Relaxed surfaces of Se3Bi4As2 (P-3m1)

Miller indices refer to the conventional cell with roughly a = 4.1 Å, c = 17.1 Å. A slab's termination, or an adsorbate's site, needn't be the most stable one. Unless it was free, the lattice is the bulk crystal's, which may come from another functional.

A (0001) slab (2 As, 4 Bi and 3 Se atoms), relaxed in r2SCAN+rVV10 with the first 4 atoms held:
9
Lattice="4.1371 0 0 -2.0685 3.5828 0 0 0 29.6406" pbc="T T F"
Bi 0 2.389 12.643
Se 2.069 1.194 14.206
As 0 0 16.638
Bi 0 2.389 18.087
Se 0 2.389 7.236
Bi 2.069 1.194 8.78
Se 0 0 10.724
Bi 2.069 1.194 20.965
As 0 0 22.411

A (0001) slab (2 As, 4 Bi and 3 Se atoms), relaxed in r2SCAN+rVV10:
9
Lattice="4.1371 0 0 -2.0685 3.5828 0 0 0 29.1979" pbc="T T F"
Bi 2.069 1.194 7.215
As 0 0 8.68
Se 0 2.389 11.107
Bi 2.069 1.194 12.667
Se 0 0 14.599
Bi 0 2.389 16.531
Se 2.069 1.194 18.091
As 0 0 20.518
Bi 0 2.389 21.983
